Relaxed structures from a DFT study of these cases:
- an O vacancy with 2 N in place of 2 O beside it near the interface of amorphous SiO2 on amorphous InGaZnO4 (model 2)
- an O vacancy near the interface of amorphous SiO2 on amorphous InGaZnO4 (model 2)

They can include metastable forms and reference structures, such as a clean host or a free molecule. Learned potentials proposed many of the starting structures, and made any amorphous part.

A periodic cell (Ga20In20N2O147Si35Zn20, charge +3, net moment 1 μB), relaxed in r2SCAN:
244
Lattice="11 0 0 0 11 0 0 0 26.7144" pbc="T T T"
In 8.412 5.72 0.033
In 0.04 9.01 0.019
O 3.62 9.037 0.112
Zn 9.089 1.155 0.23
O 7.04 1.423 0.2
Zn 10.789 3.506 0.537
O 7.275 3.909 0.536
O 6.732 6.862 0.711
Zn 5.91 0.109 0.902
O 6.82 9.434 0.894
Ga 2.627 10.505 1.02
Zn 2.747 7.509 1.101
O 9.812 10.565 1.088
O 9.806 7.849 1.318
Zn 2.396 2.504 1.659
O 3.945 6.161 1.662
O 1.522 9.141 1.67
O 4.269 0.047 1.796
O 9.637 2.396 1.837
O 1.089 4.056 1.949
O 9.113 5.312 2.054
O 1.67 0.798 2.171
In 8.478 9.166 2.26
Zn 10.71 6.56 2.381
In 5.726 6.585 2.529
Zn 10.558 0.628 2.56
In 7.904 3.384 2.551
O 1.5 6.834 2.999
O 3.466 3.214 3.056
In 2.812 5.179 3.133
O 6.651 1.978 3.446
O 7.451 7.591 3.41
Ga 1.715 8.625 3.423
Ga 4.61 10.257 3.46
In 0.019 3.513 3.636
O 6.758 5.019 3.608
O 9.012 10.707 3.597
O 3.592 8.72 3.666
Ga 8.482 5.933 3.789
O 6.407 10.164 3.822
Zn 4.844 2.351 4.045
O 0.155 1.543 4.185
Zn 1.989 0.871 4.271
O 9.146 3.98 4.34
O 4.463 6.195 4.38
O 10.032 6.694 4.397
Ga 7.365 0.645 4.521
O 1.022 9.966 4.476
O 3.928 0.564 4.575
O 1.501 4.565 4.992
Zn 6.87 8.557 5.084
Ga 5.768 5.124 5.318
Ga 3.72 7.637 5.385
Zn 9.855 10.613 5.372
O 4.58 3.599 5.643
O 8.716 1.21 5.723
N 1.757 7.739 5.744
Ga 2.733 3.563 6.037
In 0.263 6.189 6.028
O 5.03 8.885 5.986
O 6.734 6.721 6.143
O 8.291 9.423 6.121
O 2.2 1.783 6.15
O 6.255 0.98 6.293
In 9.063 3.175 6.341
Ga 1.329 9.516 6.274
O 7.081 4.226 6.366
In 4.526 10.909 6.577
O 0.068 10.711 6.93
O 9.624 5.131 6.973
O 3.969 6.52 6.965
Zn 6.09 2.783 7.227
O 2.768 10.023 7.242
Ga 7.888 5.78 7.271
Ga 0.836 1.378 7.36
Zn 7.899 0.587 7.455
O 10.821 2.867 7.542
Zn 5.408 7.558 7.557
O 2.649 4.041 7.82
Ga 8.139 8.839 7.83
O 8.008 2.435 8.145
N 1.009 6.296 8.236
Ga 2.875 5.869 8.281
O 8.94 7.257 8.264
Zn 0.057 4.552 8.547
O 4.414 0.675 8.631
O 6.42 8.644 8.63
Zn 3.355 2.547 8.808
O 8.395 10.357 8.837
O 5.383 3.189 8.973
O 7.165 5.527 9.01
O 1.677 1.253 9.059
In 2.836 10.3 9.269
Ga 0.852 7.731 9.507
O 4.115 5.858 9.721
O 2.72 8.083 9.681
Ga 8.641 2.751 9.811
Ga 5.657 4.801 9.827
Ga 8.773 6.254 9.869
O 0.59 9.626 10.004
Zn 9.854 10.588 10.038
O 9.465 4.473 10.15
O 9.983 1.544 10.164
In 5.301 1.472 10.428
Ga 0.729 1.981 10.498
O 10.471 7.141 10.626
In 6.882 8.997 10.591
O 3.612 2.668 10.776
O 1.037 3.799 10.777
O 7.357 2.215 11.079
Ga 3.674 7.204 11.101
O 7.924 7.181 11.233
O 3.377 10.738 11.204
O 6.021 10.74 11.376
Ga 2.733 3.993 11.61
O 8.693 9.828 11.577
O 5.894 4.819 11.665
O 5.318 7.98 11.783
Zn 10.542 4.566 11.875
In 1.496 10.122 11.925
O 0.849 1.119 12.114
O 2.974 5.767 12.188
In 9.569 8.087 12.428
O 2.731 8.329 12.395
In 7.608 0.516 12.485
Zn 6.886 3.459 12.622
O 10.834 6.314 12.704
In 6.672 6.418 12.785
In 4.332 9.758 12.841
Zn 1.517 7.08 13.241
O 2.554 3.485 13.369
O 0.275 9.031 13.416
O 6.148 1.924 13.466
O 8.056 4.769 13.489
O 10.336 3.562 13.6
O 9.025 0.839 13.839
In 0.932 2.15 13.888
O 8.143 7.543 13.899
O 2.364 10.524 13.926
O 5.607 10.565 14.21
In 3.443 5.09 14.275
O 5.228 6.289 14.362
Si 9.143 4.169 14.574
Si 1.079 9.873 14.634
Si 5.573 1.095 14.759
O 0.107 0.091 15.08
O 2.119 6.518 15.083
Si 9.463 0.058 15.158
O 4.092 1.61 15.168
O 8.864 9.572 15.218
O 8.324 3.084 15.437
Si 8.11 8.171 15.406
O 3.959 8.263 15.598
O 1.603 2.568 15.711
O 9.79 5.178 15.681
Si 5.245 7.278 15.698
O 6.539 8.202 15.788
O 1.365 8.898 15.867
O 6.535 1.297 16.05
Si 3.125 2.459 16.136
Si 2.483 7.761 16.107
O 3.852 4.023 16.158
O 9.088 0.807 16.518
Si 7.947 1.942 16.521
O 8.856 7.373 16.567
O 5.06 6.245 16.919
Si 9.372 5.93 17.078
Si 4.628 4.779 17.444
O 3.138 1.939 17.641
O 2.569 7.467 17.665
O 5.906 3.938 17.859
O 8.193 5.15 17.851
O 7.979 2.51 18.018
O 10.556 6.19 18.137
O 0.731 0.776 18.397
Si 7.39 3.919 18.52
O 3.617 4.862 18.665
Si 2.001 1.762 18.78
O 1.393 3.186 19.235
Si 2.57 7.91 19.235
O 9.866 9.761 19.25
O 2.978 9.452 19.453
Si 10.843 0.045 19.561
Si 10.842 6.542 19.711
O 1.113 7.529 19.787
O 2.889 1.078 19.949
O 7.392 3.967 20.121
O 3.634 7.045 20.064
Si 3.774 5.451 20.183
O 9.905 1.121 20.352
O 9.666 7.407 20.426
O 0.1 5.131 20.48
Si 2.55 10.607 20.52
Si 1.237 3.98 20.638
Si 9.283 8.974 20.593
O 0.953 10.516 20.631
O 5.228 5.22 20.764
O 2.624 4.726 21.04
O 7.691 9.031 20.951
Si 6.512 4.493 21.378
Si 9.385 0.57 21.795
O 0.96 2.847 21.759
O 9.812 9.956 21.836
O 7.764 0.52 21.911
O 3.182 10.492 21.975
O 7.348 5.553 22.234
Si 7.231 9.99 22.204
O 5.97 3.259 22.267
O 5.64 9.852 22.283
O 10.041 1.484 22.953
Si 4.413 10.612 22.984
Si 0.461 2.241 23.155
O 4.909 1.101 23.349
O 9.621 4.954 23.375
O 8.916 7.393 23.398
Si 8.289 5.889 23.495
Si 5.368 2.615 23.595
O 7.809 9.685 23.706
O 1.408 1.205 24
O 0.484 3.45 24.223
O 4.018 3.359 24.174
O 0.962 5.984 24.231
Si 8.886 8.679 24.374
O 3.927 9.924 24.361
Si 10.795 4.874 24.452
O 6.504 2.76 24.765
O 3.25 7.339 24.774
O 7.56 5.628 24.89
O 10.29 9.282 24.856
Si 2.085 6.352 25.33
Si 4.059 8.645 25.314
O 5.637 8.29 25.404
Si 1.241 1.259 25.615
Si 3.509 3.515 25.69
O 8.22 8.159 25.803
O 2.785 4.947 25.883
O 10.263 4.903 26.016
O 10.824 1.806 26.198
O 2.416 2.351 26.242
O 1.576 10.803 26.236
Si 6.397 2.865 26.372
O 1.33 7.129 26.543
Si 6.774 8.208 26.513
O 4.79 3.152 26.677

A periodic cell (Ga20In20N2O147Si35Zn20, charge +4), relaxed in r2SCAN:
244
Lattice="11 0 0 0 11 0 0 0 26.7144" pbc="T T T"
O 4.753 3.055 -0.002
O 6.998 1.291 0.112
O 3.562 8.982 0.15
O 7.3 3.779 0.524
Zn 10.828 3.413 0.565
O 6.71 6.776 0.661
O 9.627 10.443 0.819
Zn 5.827 0.011 0.875
O 6.728 9.342 0.864
Ga 2.545 10.407 1.067
Zn 2.67 7.494 1.172
O 9.723 7.754 1.184
O 3.938 6.104 1.594
Zn 2.517 2.4 1.736
O 4.175 0.082 1.795
O 1.407 9.098 1.761
O 1.235 3.921 1.95
O 9.125 5.247 1.97
Zn 10.557 0.51 2.145
O 9.867 2.389 2.054
O 1.553 0.791 2.178
Zn 10.738 6.506 2.156
In 8.474 9.142 2.157
In 8.034 3.373 2.531
In 5.7 6.599 2.477
O 1.461 6.744 2.916
In 2.805 5.142 3.022
O 7.409 7.621 3.321
O 6.792 1.941 3.361
O 3.39 3.084 3.47
O 6.816 5.022 3.536
Ga 4.584 10.245 3.458
O 9.11 10.699 3.489
In 0.109 3.285 3.633
Ga 8.49 5.994 3.631
Ga 1.617 8.519 3.579
O 3.555 8.713 3.597
O 6.403 10.194 3.709
Zn 2.05 0.695 4.105
Zn 5.104 2.236 4.183
O 9.963 6.896 4.181
O 9.32 4.081 4.325
O 4.482 6.192 4.331
Ga 7.56 0.552 4.359
O 0.988 10.052 4.463
O 3.939 0.574 4.598
O 0.639 1.762 4.944
O 1.591 4.586 4.895
Zn 6.881 8.623 4.99
Zn 10.275 0.06 5.098
Ga 5.884 5.182 5.232
Ga 3.692 7.631 5.326
Ga 2.944 3.386 5.405
O 8.801 1.289 5.583
O 4.789 3.676 5.649
In 0.3 6.214 5.56
N 1.738 7.775 5.599
O 5.009 8.905 5.904
O 6.79 6.774 6.017
O 6.253 1.144 6.212
O 7.994 9.684 6.175
In 9.125 3.236 6.281
O 7.261 4.327 6.319
Ga 1.341 9.505 6.292
In 4.656 10.926 6.593
O 2.669 2.205 6.755
O 9.847 5.304 6.895
O 4.044 6.55 6.943
O 0.141 10.799 6.921
Ga 0.93 1.518 7.131
O 2.782 10.269 7.116
Zn 6.153 2.916 7.193
Ga 8.005 5.904 7.155
Zn 7.949 0.601 7.284
Zn 5.565 7.611 7.399
O 10.775 2.869 7.545
Ga 8.052 8.973 7.83
O 7.998 2.451 8.118
O 8.849 7.361 8.123
O 2.439 4.298 8.337
N 1.667 5.24 8.449
Ga 2.979 6.758 8.354
Zn 10.77 4.534 8.537
O 4.495 0.65 8.688
Zn 3.38 2.42 8.654
O 6.333 8.717 8.659
O 2.072 8.261 8.806
O 5.263 3.392 8.866
O 7.143 5.624 8.882
O 8.312 10.461 8.882
O 1.619 1.345 9.056
In 2.692 10.469 9.169
Ga 5.623 4.995 9.74
O 4.176 6.305 9.742
Ga 8.621 2.805 9.787
Ga 8.677 6.399 9.793
O 9.428 4.567 10.054
Ga 0.826 8.076 10.13
Zn 9.719 10.727 10.122
O 0.489 9.914 10.234
In 5.424 1.628 10.314
O 9.944 1.659 10.313
O 10.292 7.236 10.421
Ga 0.716 2.051 10.525
In 6.849 9.114 10.593
O 3.623 2.629 10.728
O 1.05 3.846 10.93
O 7.331 2.296 11.073
O 3.292 10.372 11.143
O 7.771 7.249 11.197
Ga 3.719 7.066 11.389
O 5.98 10.858 11.4
O 5.889 4.941 11.573
O 2.029 7.864 11.597
O 8.622 9.852 11.649
Ga 2.76 3.844 11.741
Zn 10.541 4.747 11.867
O 5.149 8.088 12.029
In 1.44 10.274 12.049
O 0.99 1.27 12.186
O 3.158 5.604 12.348
In 9.512 8.025 12.42
In 7.582 0.564 12.596
Zn 6.832 3.558 12.585
In 4.469 9.991 12.821
O 10.566 6.306 12.933
In 6.642 6.477 12.857
Zn 1.266 6.987 13.305
O 6.184 2.043 13.546
O 2.6 3.405 13.504
O 7.976 4.853 13.502
O 0.33 8.978 13.467
O 10.254 3.614 13.573
O 9.161 0.832 13.793
O 8.039 7.688 13.914
O 2.532 10.198 13.909
In 0.811 2.293 13.969
O 5.796 10.661 14.209
In 3.461 5.059 14.4
O 5.247 6.287 14.457
Si 9.098 4.253 14.557
Si 1.155 9.772 14.681
Si 5.662 1.171 14.839
O 0.231 0.06 15.028
Si 9.57 0.078 15.144
O 2.135 6.556 15.06
O 4.138 1.544 15.238
O 8.877 9.64 15.292
O 8.286 3.125 15.378
Si 8.102 8.239 15.453
O 9.754 5.179 15.72
O 3.98 8.237 15.734
O 1.605 2.495 15.781
Si 5.271 7.26 15.808
O 6.548 8.211 15.915
O 1.39 8.886 15.978
O 6.632 1.313 16.121
Si 3.132 2.393 16.187
O 3.86 3.96 16.218
Si 2.494 7.724 16.182
O 9.249 0.925 16.459
Si 8.052 2.004 16.513
O 8.904 7.411 16.555
O 5.071 6.187 16.995
Si 9.344 5.956 17.101
Si 4.644 4.714 17.507
O 3.143 1.859 17.684
O 2.529 7.35 17.722
O 5.924 3.858 17.884
O 8.123 5.232 17.876
O 8.121 2.588 18
O 10.536 6.154 18.162
O 0.716 0.703 18.41
Si 7.415 3.932 18.531
O 3.616 4.776 18.711
Si 1.984 1.688 18.806
O 1.372 3.114 19.25
O 9.828 9.7 19.243
Si 2.536 7.827 19.289
O 2.948 9.37 19.488
Si 10.813 10.976 19.566
Si 10.807 6.481 19.742
O 1.079 7.463 19.848
O 2.856 1.001 19.985
O 7.39 3.917 20.131
O 3.6 6.964 20.117
Si 3.744 5.37 20.229
O 9.876 1.06 20.352
O 9.617 7.345 20.434
O 0.062 5.058 20.493
Si 2.507 10.529 20.548
Si 9.23 8.913 20.58
O 0.909 10.439 20.643
Si 1.199 3.906 20.652
O 5.201 5.144 20.799
O 7.633 8.981 20.921
O 2.585 4.644 21.074
Si 6.49 4.411 21.385
Si 9.333 0.506 21.783
O 0.914 2.764 21.767
O 9.752 9.892 21.827
O 7.71 0.469 21.885
O 3.116 10.421 22.015
O 7.329 5.468 22.236
Si 7.169 9.94 22.171
O 5.939 3.171 22.264
O 5.58 9.795 22.277
O 9.987 1.403 22.965
Si 4.36 10.544 23.005
Si 0.418 2.148 23.156
O 4.867 1.029 23.378
O 9.604 4.881 23.395
O 8.876 7.328 23.357
Si 8.272 5.821 23.481
Si 5.327 2.546 23.594
O 7.756 9.636 23.672
O 1.352 1.103 24.015
O 0.458 3.349 24.237
O 3.98 3.287 24.192
O 0.934 5.894 24.267
Si 8.841 8.624 24.316
O 3.875 9.867 24.393
Si 10.776 4.777 24.469
O 6.461 2.72 24.763
O 3.176 7.281 24.817
O 10.251 9.227 24.775
O 7.533 5.565 24.873
Si 3.992 8.583 25.34
Si 2.045 6.264 25.375
O 5.56 8.199 25.395
Si 1.191 1.175 25.626
Si 3.467 3.426 25.705
O 8.16 8.122 25.743
O 2.75 4.858 25.92
O 10.255 4.786 26.039
O 10.748 1.707 26.206
O 2.373 2.257 26.261
O 1.502 10.725 26.277
Si 6.37 2.775 26.369
Zn 8.956 0.904 26.522
Si 6.728 8.129 26.469
O 1.277 7.034 26.592
In 10.986 8.917 26.65
In 8.395 5.651 26.702

A periodic cell (Ga20In20N2O147Si35Zn20, charge +4), relaxed in r2SCAN:
244
Lattice="11 0 0 0 11 0 0 0 26.7144" pbc="T T T"
O 4.765 3.033 0.042
O 1.238 6.814 0.137
In 10.912 9.025 0.135
O 3.654 9.109 0.111
O 6.987 1.277 0.303
Zn 10.822 3.406 0.614
O 7.304 3.754 0.585
O 6.639 6.746 0.636
O 6.78 9.375 0.77
O 9.602 10.546 0.871
Zn 2.831 7.624 1.028
Ga 2.609 10.485 1.1
Zn 5.939 0.04 1.342
Zn 2.581 2.432 1.7
O 3.798 6.205 1.706
Zn 10.986 6.29 1.667
O 9.936 7.978 1.744
O 1.55 9.052 1.716
O 9.165 5.41 1.907
O 1.173 4.013 1.981
O 4.139 10.958 2.006
O 9.829 2.427 2.07
In 8.385 9.378 2.22
Zn 10.509 0.549 2.305
O 1.508 0.835 2.266
In 5.654 6.572 2.442
In 8.138 3.53 2.68
O 3.662 3.249 3
In 2.804 5.139 3.171
O 7.271 7.833 3.232
O 6.471 10.54 3.347
Ga 8.504 6.399 3.353
O 1.114 6.659 3.4
O 6.953 5.193 3.473
Ga 1.566 8.457 3.45
O 6.778 2.27 3.574
O 9.141 10.82 3.57
In 0.332 3.041 3.671
Ga 4.646 10.187 3.733
O 3.41 8.63 3.85
Zn 2.022 0.529 4.178
Zn 4.909 2.407 4.168
O 4.593 6.217 4.33
O 9.787 4.151 4.408
Ga 7.451 0.788 4.471
O 0.974 9.747 4.59
O 3.892 0.634 4.653
O 0.678 1.569 5.048
O 1.772 4.478 4.964
O 9.237 6.824 4.96
Zn 7.085 8.587 5.059
Ga 6.016 5.211 5.198
In 0.102 5.849 5.277
Ga 4.234 7.754 5.368
Zn 9.968 10.772 5.374
O 5.244 9.312 5.451
O 8.814 1.365 5.648
O 4.784 3.832 5.747
O 6.631 6.852 6.073
O 8.268 9.658 6.074
O 6.297 1.131 6.18
O 7.441 4.427 6.158
Ga 2.962 3.863 6.261
In 9.272 3.261 6.375
Ga 1.236 9.464 6.421
In 4.544 0.112 6.649
Ga 8.37 6.122 6.608
N 0.812 7.551 6.653
O 2.814 2.105 6.814
O 10 5.185 7.02
O 3.969 6.986 6.988
O 0.136 10.793 7.003
Ga 1.003 1.487 7.093
Zn 6.283 3.054 7.176
O 2.847 9.86 7.201
Zn 7.935 0.721 7.371
O 10.929 2.841 7.589
N 0.639 7.161 7.808
Ga 8.019 8.992 7.773
O 2.366 4.666 7.892
Zn 5.805 6.965 7.989
O 8.798 7.342 7.992
O 8.038 2.561 8.087
Ga 3.058 6.29 8.409
Zn 0.298 4.517 8.49
O 6.326 8.716 8.556
O 4.491 0.604 8.675
Zn 3.349 2.551 8.717
O 5.305 3.259 8.836
O 7.037 5.587 8.824
O 8.384 10.48 8.753
O 1.65 1.303 9.014
In 2.751 10.49 9.205
Ga 0.597 8.003 9.541
O 4.477 6.141 9.613
Ga 8.642 6.271 9.641
O 2.405 7.524 9.661
Ga 8.607 2.823 9.803
Ga 5.731 4.753 9.847
O 0.628 9.797 10.011
O 9.361 4.534 10.106
Zn 9.759 10.654 10.058
O 9.9 1.588 10.196
O 10.227 7.198 10.326
In 5.312 1.484 10.43
Ga 0.653 2.015 10.406
O 0.983 3.87 10.594
In 6.796 8.968 10.566
O 3.606 2.679 10.671
O 7.299 2.223 11.025
O 7.788 7.123 11.1
O 3.353 10.595 11.141
Ga 3.647 7.144 11.166
O 5.994 10.729 11.357
O 8.665 9.76 11.501
Ga 2.644 3.917 11.556
O 5.877 4.744 11.662
Zn 10.482 4.738 11.804
O 5.257 7.984 11.814
O 0.894 1.2 12.042
In 1.467 10.189 11.959
O 3.054 5.648 12.091
In 9.538 7.939 12.303
O 2.64 8.265 12.33
In 7.588 0.459 12.459
Zn 6.882 3.422 12.663
O 10.729 6.311 12.823
In 6.633 6.39 12.75
In 4.273 9.681 12.867
O 2.443 3.462 13.309
Zn 1.357 7.103 13.259
O 6.121 1.861 13.418
O 0.239 9.065 13.376
O 10.239 3.546 13.496
O 7.986 4.788 13.5
O 9.056 0.752 13.762
O 8.056 7.586 13.801
In 0.795 2.181 13.855
O 2.374 10.468 13.921
In 3.379 5.061 14.207
O 5.564 10.519 14.189
O 5.177 6.248 14.324
Si 9.104 4.149 14.529
Si 1.06 9.84 14.619
Si 5.53 1.052 14.724
O 2.097 6.485 15.045
O 0.106 0.069 15.07
O 4.052 1.593 15.108
Si 9.459 10.997 15.115
O 8.854 9.521 15.223
O 8.261 3.018 15.324
Si 8.08 8.122 15.342
O 3.935 8.228 15.575
O 1.542 2.536 15.661
O 9.769 5.048 15.712
Si 5.213 7.227 15.666
O 6.516 8.136 15.767
O 1.34 8.854 15.843
O 6.494 1.25 16.01
Si 3.064 2.424 16.074
O 3.779 3.99 16.107
Si 2.459 7.713 16.075
O 9.063 0.776 16.449
Si 7.916 1.9 16.441
O 8.836 7.28 16.468
O 5.007 6.196 16.889
Si 9.33 5.862 17.059
Si 4.586 4.719 17.385
O 3.075 1.888 17.576
O 2.532 7.392 17.631
O 5.875 3.865 17.745
O 7.978 2.476 17.934
O 8.138 5.127 17.869
O 10.502 6.14 18.135
O 0.688 0.706 18.399
Si 7.337 3.852 18.45
Si 1.972 1.693 18.738
O 3.623 4.76 18.653
O 1.359 3.098 19.241
Si 2.557 7.815 19.201
O 9.86 9.69 19.295
O 2.949 9.363 19.417
Si 10.833 10.981 19.585
Si 10.822 6.455 19.703
O 1.117 7.409 19.785
O 2.893 1.002 19.879
O 3.646 6.961 20.017
O 7.27 3.8 20.053
Si 3.752 5.365 20.162
O 9.893 1.041 20.405
O 0.049 5.034 20.475
O 9.68 7.329 20.464
Si 2.56 10.539 20.466
Si 1.204 3.903 20.631
Si 9.301 8.892 20.633
O 0.965 10.47 20.645
O 5.164 5.1 20.834
O 2.577 4.675 21.019
O 7.715 8.937 21.026
Si 6.483 4.365 21.341
Si 9.399 0.477 21.847
O 0.964 2.781 21.791
O 9.838 9.867 21.887
O 3.253 10.443 21.897
O 7.783 0.413 22.028
O 7.424 5.435 22.081
O 6.019 3.181 22.349
Si 7.269 9.874 22.291
O 5.683 9.72 22.397
O 10.055 1.4 23.009
Si 4.419 10.516 22.971
Si 0.478 2.158 23.177
O 4.92 0.992 23.389
O 9.605 4.791 23.411
Si 8.274 5.742 23.397
O 8.938 7.23 23.392
Si 5.394 2.5 23.644
O 7.872 9.539 23.792
O 1.392 1.105 24.061
O 4.032 3.236 24.232
O 0.522 3.361 24.271
O 3.816 9.792 24.293
O 0.887 5.912 24.402
Si 8.932 8.483 24.4
Si 10.759 4.746 24.503
O 7.42 5.471 24.726
O 6.496 2.608 24.86
O 10.355 9.014 24.909
O 3.103 7.278 25.049
Si 4.025 8.602 25.321
O 5.589 8.179 25.354
Si 2.009 6.182 25.519
Si 1.186 1.181 25.665
Si 3.505 3.373 25.734
O 8.233 7.927 25.829
O 2.768 4.792 25.959
O 10.181 4.758 26.064
O 10.749 1.743 26.225
O 2.397 2.221 26.307
O 1.47 10.742 26.367
Si 6.367 2.708 26.467
Si 6.742 8.123 26.46
In 8.224 5.518 26.572
Zn 8.932 1.062 26.663

A periodic cell (Ga20In20N2O147Si35Zn20, charge +4), relaxed in r2SCAN:
244
Lattice="11 0 0 0 11 0 0 0 26.7144" pbc="T T T"
O 1.314 7.011 0.007
Zn 8.968 1.041 0.122
O 6.959 1.308 0.101
In 0.058 9.063 0.06
O 3.595 9.049 0.197
Zn 10.63 3.411 0.5
O 7.159 3.817 0.514
O 6.764 6.837 0.731
Zn 5.911 0.029 0.974
O 6.9 9.397 0.97
Ga 2.61 10.577 1.079
O 9.807 10.552 1.063
Zn 2.751 7.612 1.27
O 9.976 7.864 1.444
O 9.442 2.318 1.639
Zn 2.282 2.688 1.597
Zn 0.011 6.237 1.687
O 4.027 6.253 1.678
O 4.261 0.069 1.829
O 1.52 9.215 1.771
O 0.901 4.21 1.873
O 9.121 5.268 1.89
O 1.671 0.932 2.107
Zn 10.629 0.865 2.336
In 8.61 9.182 2.315
In 7.833 3.315 2.529
In 5.809 6.685 2.576
O 1.569 6.848 2.827
O 3.371 3.272 3.044
In 2.955 5.286 3.224
O 6.576 1.904 3.395
O 7.631 7.593 3.484
Ga 4.541 10.264 3.492
O 6.784 5.059 3.566
Ga 8.612 5.907 3.613
Ga 1.576 8.613 3.568
O 8.919 10.796 3.617
O 3.509 8.756 3.679
In 0.036 3.926 3.773
O 6.333 10.091 3.843
Zn 4.804 2.378 3.989
O 0.177 1.838 4.073
Zn 1.999 1.084 4.196
O 10.341 6.143 4.221
O 9.027 3.872 4.252
O 4.52 6.306 4.408
O 0.935 10.226 4.416
Ga 7.33 0.586 4.498
O 3.894 0.622 4.57
Zn 10.232 0.254 4.996
O 1.661 4.712 5.047
Zn 6.809 8.581 5.138
Ga 5.829 5.172 5.292
Ga 3.623 7.724 5.42
N 1.633 7.932 5.507
O 4.629 3.66 5.573
O 8.734 1.275 5.676
O 4.957 8.935 6.032
Ga 2.819 3.641 6.082
In 0.356 6.296 6.069
O 6.27 1.006 6.233
O 2.234 1.885 6.151
O 6.693 6.771 6.171
Ga 1.258 9.661 6.216
In 9.05 3.253 6.315
O 8.015 9.603 6.285
O 7.096 4.267 6.391
In 4.504 10.972 6.574
O 0.028 10.922 6.828
O 9.63 5.214 6.899
O 3.875 6.591 6.96
Zn 6.152 2.756 7.211
O 2.701 10.095 7.225
Zn 8.056 0.47 7.322
Ga 7.89 5.843 7.274
Ga 0.883 1.495 7.382
O 10.817 2.957 7.506
Zn 5.331 7.592 7.585
O 2.737 4.077 7.867
Ga 8.003 8.85 7.931
O 8.017 2.334 8.102
N 1.001 6.308 8.226
O 8.881 7.288 8.228
Ga 2.883 5.912 8.334
O 4.422 0.678 8.629
Zn 10.993 4.606 8.556
Zn 3.398 2.554 8.836
O 6.327 8.602 8.751
O 8.356 10.388 8.886
O 5.436 3.181 8.954
O 7.207 5.484 9.01
O 1.713 1.321 9.067
In 2.825 10.295 9.26
Ga 0.82 7.762 9.502
O 4.167 5.881 9.725
O 2.7 8.033 9.677
Ga 8.662 2.723 9.789
Ga 5.692 4.8 9.845
Ga 8.792 6.26 9.864
O 0.607 9.66 9.964
O 10.014 1.523 10.104
O 9.509 4.45 10.102
Zn 9.83 10.565 10.08
In 5.377 1.434 10.411
Ga 0.729 1.993 10.516
O 10.419 7.159 10.519
In 6.852 8.931 10.702
O 3.716 2.679 10.781
O 1.077 3.798 10.814
O 7.393 2.18 11.065
Ga 3.665 7.181 11.135
O 3.371 10.678 11.199
O 7.908 7.118 11.251
O 6.022 10.716 11.403
Ga 2.771 3.952 11.643
O 8.707 9.764 11.591
O 5.917 4.78 11.675
Zn 10.606 4.642 11.905
O 5.291 7.95 11.861
In 1.479 10.101 11.923
O 0.863 1.108 12.111
O 3.008 5.722 12.208
In 9.611 7.979 12.429
O 2.687 8.284 12.405
In 7.609 0.462 12.524
Zn 6.924 3.423 12.627
In 6.685 6.368 12.829
O 10.814 6.286 12.863
In 4.295 9.724 12.895
Zn 1.486 7.028 13.28
O 2.599 3.427 13.392
O 0.266 9.06 13.407
O 6.171 1.898 13.472
O 8.077 4.748 13.493
O 10.348 3.522 13.592
O 9.061 0.793 13.833
In 0.928 2.127 13.902
O 8.125 7.558 13.896
O 2.39 10.5 13.922
O 5.628 10.54 14.206
In 3.459 5.061 14.298
O 5.246 6.253 14.397
Si 9.171 4.142 14.572
Si 1.095 9.856 14.629
Si 5.595 1.067 14.768
O 0.143 0.086 15.092
O 2.149 6.482 15.111
Si 9.496 0.03 15.167
O 4.116 1.575 15.191
O 8.891 9.55 15.256
O 8.33 3.052 15.415
Si 8.121 8.154 15.414
O 3.977 8.247 15.602
O 1.625 2.547 15.719
O 9.811 5.122 15.707
Si 5.261 7.258 15.721
O 6.553 8.183 15.819
O 1.377 8.868 15.851
O 6.566 1.255 16.051
Si 2.5 7.741 16.112
Si 3.146 2.428 16.152
O 3.863 3.992 16.173
O 9.128 0.797 16.518
Si 7.973 1.917 16.509
O 8.871 7.333 16.554
O 5.059 6.23 16.944
Si 9.377 5.895 17.082
Si 4.631 4.759 17.454
O 3.137 1.902 17.657
O 2.573 7.466 17.674
O 5.903 3.905 17.861
O 8.188 5.13 17.86
O 7.997 2.487 18.004
O 10.551 6.164 18.154
O 0.729 0.754 18.421
Si 7.392 3.886 18.508
O 3.61 4.845 18.668
Si 2.002 1.742 18.798
O 1.394 3.167 19.244
Si 2.558 7.899 19.241
O 9.856 9.747 19.274
O 2.953 9.444 19.467
Si 10.827 0.037 19.577
Si 10.838 6.526 19.719
O 1.098 7.526 19.791
O 2.877 1.061 19.985
O 7.383 3.898 20.109
O 3.617 7.034 20.078
Si 3.772 5.441 20.18
O 9.88 1.112 20.36
O 9.663 7.389 20.447
O 0.109 5.122 20.497
Si 2.539 10.585 20.548
Si 1.244 3.97 20.643
Si 9.281 8.953 20.611
O 5.238 5.223 20.737
O 0.933 10.52 20.666
O 2.635 4.705 21.049
O 7.699 9.011 21.012
Si 6.503 4.462 21.342
Si 9.367 0.575 21.807
O 0.957 2.838 21.765
O 9.814 9.954 21.854
O 7.75 0.5 21.95
O 3.182 10.429 21.996
O 5.925 3.253 22.247
O 7.383 5.522 22.159
Si 7.235 9.969 22.264
O 5.651 9.804 22.379
O 10.02 1.494 22.961
Si 4.395 10.57 23.024
Si 0.451 2.235 23.154
O 4.865 1.078 23.344
O 9.638 4.961 23.374
Si 8.287 5.872 23.432
O 8.901 7.381 23.386
Si 5.316 2.599 23.562
O 7.857 9.683 23.759
O 1.386 1.173 23.986
O 3.959 3.335 24.148
O 0.485 3.443 24.231
O 0.966 5.987 24.334
Si 8.918 8.639 24.398
O 3.902 9.895 24.412
Si 10.797 4.868 24.464
O 6.451 2.751 24.732
O 7.481 5.601 24.788
O 3.227 7.329 24.927
O 10.342 9.198 24.867
Si 4.054 8.644 25.401
Si 2.085 6.306 25.455
O 5.642 8.328 25.501
Si 1.197 1.212 25.597
Si 3.46 3.454 25.667
O 8.252 8.105 25.825
O 2.794 4.897 25.948
O 10.212 4.885 26.012
O 10.754 1.719 26.145
O 2.326 2.342 26.222
Si 6.314 2.758 26.336
O 1.569 10.776 26.252
In 8.264 5.561 26.65
Si 6.823 8.202 26.563
O 4.714 3.024 26.653
